Relaxed structures from a DFT study of a free-standing (111) film of 8 cation layers cut from polar orthorhombic (Pca21) ZrO2; polar axis c, with 4 H2O taken up on each face and 1 × (H⁺ taken off on the positive face and H⁺ added on the negative face) per 46 Å² cell

They can include metastable forms, forms that only their symmetry keeps from distorting, and reference structures, such as a clean host or a free molecule. Many lattices were held, and may come from another functional. Learned potentials proposed many of the starting structures, and made any amorphous part.

A film (16 H, 72 O and 32 Zr atoms), relaxed in r2SCAN+rVV10:
120
Lattice="7.1749 0 0 3.5716 6.3778 0 0 0 42" pbc="T T F"
H 3.837 3.809 6.978
O 3.154 4.429 7.259
H 2.328 3.865 7.428
H 5.704 2.631 7.621
O 5.86 1.695 7.813
H 7.564 2.776 7.765
H 5.674 5.334 7.807
H 8.78 5.918 7.854
H 7.324 0.827 8.125
O 8.303 3.194 8.232
O 5.722 4.532 8.342
O 0.825 0.39 8.703
O 8.794 5.779 8.809
O 3.697 2.673 9.218
Zr 3.621 4.807 9.544
Zr 5.272 1.392 9.825
Zr 1.892 1.869 9.823
Zr 7.196 4.573 9.925
O 6.843 2.616 10.309
O 3.392 0.299 10.363
O 9.162 3.839 10.634
O 5.1 4.727 10.851
O 9.975 6.367 10.975
O 1.623 1.457 11.823
O 4.549 2.107 11.797
O 7.287 4.69 12.127
Zr 3.479 0.459 12.576
Zr 5.409 3.718 12.69
Zr 7.185 0.242 12.839
Zr 8.873 3.402 12.802
O 3.366 4.521 13.011
O 6.984 2.31 13.393
O 5.473 5.803 13.547
O 5.173 0.195 13.673
O 2.822 2.017 13.979
O 8.203 4.093 14.729
O 5.183 3.454 14.784
O 7.263 0.296 15.114
Zr 7.05 2.47 15.537
Zr 8.969 5.747 15.641
Zr 5.252 5.396 15.718
Zr 3.585 2.273 15.837
O 3.377 0.138 15.875
O 3.375 4.328 16.361
O 5.459 1.439 16.504
O 1.569 2.197 16.644
O 6.422 4.04 16.916
O 8.75 5.478 17.748
O 4.628 6.09 17.689
O 3.653 2.302 18.087
Zr 3.445 4.493 18.501
Zr 1.78 1.375 18.608
Zr 5.248 1.03 18.689
O 6.943 2.152 18.828
Zr 7.155 4.29 18.789
O 6.946 6.339 19.332
O 9.023 3.46 19.465
O 5.141 4.199 19.599
O 10.005 6.058 19.876
O 1.571 1.119 20.716
O 4.636 1.72 20.657
O 7.219 4.315 21.052
Zr 3.443 0.129 21.469
Zr 5.35 3.391 21.567
Zr 8.818 3.049 21.653
O 3.341 4.167 21.782
Zr 3.545 6.304 21.759
O 6.943 1.976 22.299
O 5.415 5.477 22.433
O 8.71 6.209 22.569
O 2.836 1.698 22.836
O 8.213 3.736 23.622
O 5.142 3.141 23.68
O 3.609 6.325 24.02
Zr 7.009 2.143 24.424
Zr 5.207 5.065 24.619
Zr 8.917 5.404 24.553
Zr 3.554 1.949 24.718
O 6.907 6.183 24.76
O 3.339 3.987 25.281
O 5.413 1.121 25.394
O 1.537 1.832 25.509
O 6.428 3.721 25.791
O 4.591 5.736 26.594
O 8.736 5.171 26.668
O 3.612 1.978 26.977
Zr 3.415 4.16 27.428
Zr 1.745 1.043 27.465
Zr 5.202 0.724 27.609
O 6.913 1.81 27.691
Zr 7.121 3.952 27.67
O 6.884 6.002 28.178
O 1.793 3.115 28.338
O 5.141 3.815 28.485
O 9.965 5.751 28.813
O 1.551 0.784 29.582
O 4.515 1.397 29.58
O 7.271 4.074 29.988
Zr 6.91 6.157 30.294
Zr 1.564 2.668 30.511
Zr 5.324 3.094 30.513
O 3.208 3.844 30.664
Zr 3.514 6.01 30.68
O 6.842 1.723 31.047
O 5.313 5.145 31.142
O 8.637 5.971 31.657
O 2.665 1.227 31.793
H 5.084 0.394 32.202
H 3.355 1.722 32.284
O 4.787 2.696 32.587
O 8.513 3.512 32.628
H 8.471 4.493 32.552
H 1.322 0.006 32.93
H 4.217 3.419 32.882
O 3.946 6.2 33.054
H 7.822 3.158 33.234
H 7.2 0.637 33.486
H 5.864 2.423 33.531
O 6.703 2.187 34.1
H 6.478 2.331 35.022

A film (16 H, 72 O and 32 Zr atoms), relaxed in r2SCAN+rVV10:
120
Lattice="7.1749 0 0 3.5716 6.3778 0 0 0 42" pbc="T T F"
H 3.81 3.716 6.981
H 6.34 1.258 7.341
O 3.151 4.369 7.251
H 2.31 3.83 7.421
O 5.734 1.885 7.751
H 7.502 2.753 7.822
H 8.699 5.792 7.83
H 5.76 3.673 7.888
H 5.032 6.242 8.066
O 8.265 3.197 8.23
O 5.714 4.527 8.37
O 0.874 0.324 8.695
O 8.784 5.774 8.79
O 3.661 2.653 9.233
Zr 3.609 4.79 9.552
Zr 5.272 1.399 9.78
Zr 1.865 1.859 9.824
Zr 7.182 4.567 9.921
O 6.865 2.572 10.288
O 3.402 0.287 10.363
O 9.146 3.84 10.639
O 5.097 4.704 10.858
O 10.01 6.37 10.922
O 1.629 1.454 11.822
O 4.575 2.086 11.78
O 7.274 4.672 12.129
Zr 3.481 0.45 12.563
Zr 5.402 3.704 12.691
Zr 7.185 0.233 12.822
Zr 8.866 3.397 12.799
O 3.363 4.516 12.997
O 6.986 2.297 13.393
O 5.468 5.803 13.541
O 5.18 0.173 13.652
O 2.84 2.016 13.966
O 8.206 4.082 14.727
O 5.184 3.452 14.783
O 7.26 0.288 15.108
Zr 7.051 2.462 15.534
Zr 8.97 5.74 15.635
Zr 5.252 5.394 15.713
Zr 3.585 2.268 15.831
O 3.38 0.132 15.862
O 3.375 4.322 16.358
O 5.457 1.434 16.497
O 1.572 2.185 16.636
O 6.424 4.036 16.912
O 8.751 5.475 17.743
O 4.631 6.085 17.685
O 3.653 2.297 18.083
Zr 3.446 4.488 18.496
Zr 1.781 1.37 18.606
Zr 5.248 1.026 18.686
O 6.944 2.146 18.821
Zr 7.154 4.285 18.784
O 6.946 6.334 19.33
O 9.023 3.455 19.461
O 5.141 4.193 19.596
O 10.006 6.053 19.872
O 1.571 1.114 20.713
O 4.638 1.714 20.654
O 7.219 4.31 21.049
Zr 3.444 0.123 21.466
Zr 5.35 3.386 21.565
Zr 8.817 3.044 21.651
O 3.341 4.162 21.78
Zr 3.545 6.299 21.754
O 6.943 1.971 22.297
O 5.415 5.473 22.429
O 8.71 6.203 22.566
O 2.837 1.693 22.833
O 8.213 3.73 23.62
O 5.143 3.137 23.678
O 3.609 6.32 24.017
Zr 7.009 2.138 24.423
Zr 8.918 5.399 24.55
Zr 5.207 5.061 24.616
Zr 3.554 1.944 24.714
O 6.907 6.178 24.756
O 3.339 3.982 25.278
O 5.412 1.116 25.391
O 1.538 1.827 25.506
O 6.429 3.716 25.789
O 4.592 5.731 26.592
O 8.736 5.167 26.665
O 3.612 1.974 26.974
Zr 3.415 4.155 27.425
Zr 1.745 1.039 27.463
Zr 5.202 0.72 27.606
O 6.914 1.805 27.688
Zr 7.121 3.948 27.667
O 6.884 5.998 28.176
O 1.793 3.111 28.335
O 5.142 3.811 28.483
O 9.965 5.747 28.811
O 1.551 0.78 29.58
O 4.516 1.393 29.577
O 7.271 4.07 29.986
Zr 6.911 6.154 30.291
Zr 1.564 2.664 30.509
Zr 5.324 3.09 30.511
O 3.209 3.84 30.662
Zr 3.514 6.006 30.678
O 6.843 1.719 31.044
O 5.313 5.142 31.139
O 8.638 5.968 31.655
O 2.666 1.223 31.791
H 5.084 0.39 32.2
H 3.356 1.718 32.282
H 8.473 4.489 32.549
O 4.789 2.693 32.585
O 8.515 3.509 32.625
H 1.323 0.002 32.927
H 4.219 3.415 32.881
O 3.947 6.196 33.052
H 7.824 3.154 33.232
H 7.202 0.634 33.483
H 5.866 2.42 33.529
O 6.706 2.183 34.097
H 6.481 2.327 35.019

A film (16 H, 72 O and 32 Zr atoms), relaxed in r2SCAN+rVV10:
120
Lattice="7.1749 0 0 3.5716 6.3778 0 0 0 42.2" pbc="T T F"
H 3.711 4.191 6.998
O 3.144 4.71 7.571
H 5.827 5.136 7.772
O 5.907 2.002 7.899
H 5.41 2.841 7.87
H 8.878 3.581 7.878
H 0.544 0.411 8.045
H 6.841 2.371 7.963
H 8.916 5.715 8.031
O 8.207 3.136 8.437
O 5.704 4.592 8.553
O 0.68 0.425 8.999
O 8.658 5.845 8.96
O 3.702 2.613 9.35
Zr 3.581 4.783 9.679
Zr 5.294 1.377 10.05
Zr 1.889 1.872 10.008
Zr 7.181 4.583 10.104
O 6.845 2.608 10.493
O 3.388 0.295 10.595
O 9.171 3.825 10.821
O 5.098 4.673 10.993
O 9.949 6.351 11.173
O 1.611 1.455 12.008
O 4.569 2.084 11.964
O 7.279 4.679 12.313
Zr 3.47 0.448 12.765
Zr 5.402 3.718 12.858
Zr 7.176 0.237 13.029
Zr 8.864 3.397 12.983
O 3.366 4.51 13.185
O 6.976 2.305 13.58
O 5.463 5.796 13.724
O 5.169 0.186 13.859
O 2.826 2.014 14.154
O 8.202 4.085 14.914
O 5.178 3.452 14.965
O 7.257 0.289 15.298
Zr 7.043 2.466 15.72
Zr 8.961 5.741 15.827
Zr 5.246 5.389 15.903
Zr 3.581 2.271 16.014
O 3.37 0.134 16.052
O 3.37 4.323 16.547
O 5.452 1.436 16.687
O 1.565 2.189 16.823
O 6.419 4.037 17.098
O 8.744 5.476 17.933
O 4.625 6.085 17.873
O 3.647 2.299 18.269
Zr 3.44 4.489 18.686
Zr 1.776 1.372 18.79
Zr 5.242 1.029 18.873
O 6.939 2.149 19.009
Zr 7.15 4.288 18.971
O 6.941 6.337 19.518
O 9.018 3.457 19.648
O 5.137 4.195 19.782
O 10.001 6.056 20.058
O 4.632 1.718 20.841
O 1.566 1.118 20.9
O 7.214 4.313 21.235
Zr 3.439 0.128 21.654
Zr 8.812 3.048 21.836
Zr 5.345 3.39 21.751
Zr 3.541 6.304 21.938
O 3.336 4.166 21.964
O 6.938 1.975 22.484
O 5.41 5.476 22.616
O 8.707 6.208 22.751
O 2.833 1.698 23.019
O 8.209 3.735 23.806
O 5.138 3.141 23.865
O 3.605 6.325 24.202
Zr 7.006 2.143 24.61
Zr 8.914 5.404 24.734
Zr 5.203 5.066 24.801
Zr 3.551 1.949 24.9
O 6.903 6.183 24.941
O 3.335 3.987 25.464
O 5.408 1.121 25.577
O 1.535 1.833 25.692
O 6.424 3.721 25.974
O 8.732 5.172 26.85
O 4.588 5.737 26.777
O 3.609 1.979 27.159
Zr 1.742 1.044 27.648
Zr 3.411 4.161 27.61
Zr 5.199 0.725 27.791
O 6.91 1.811 27.873
Zr 7.116 3.954 27.853
O 6.88 6.004 28.361
O 1.789 3.116 28.52
O 5.137 3.816 28.668
O 9.961 5.753 28.996
O 1.547 0.786 29.766
O 4.512 1.399 29.763
O 7.266 4.076 30.171
Zr 6.906 6.159 30.476
Zr 1.559 2.67 30.693
Zr 5.319 3.096 30.696
O 3.205 3.846 30.846
Zr 3.51 6.012 30.863
O 6.838 1.725 31.23
O 5.309 5.147 31.324
O 8.634 5.973 31.839
O 2.661 1.23 31.975
H 5.08 0.396 32.384
H 3.351 1.725 32.466
H 8.468 4.495 32.733
O 4.783 2.699 32.771
O 8.509 3.515 32.808
H 1.319 0.012 33.112
H 4.214 3.422 33.066
O 3.944 6.202 33.24
H 7.818 3.16 33.415
H 7.197 0.639 33.67
H 5.86 2.426 33.713
O 6.701 2.19 34.28
H 6.478 2.335 35.202
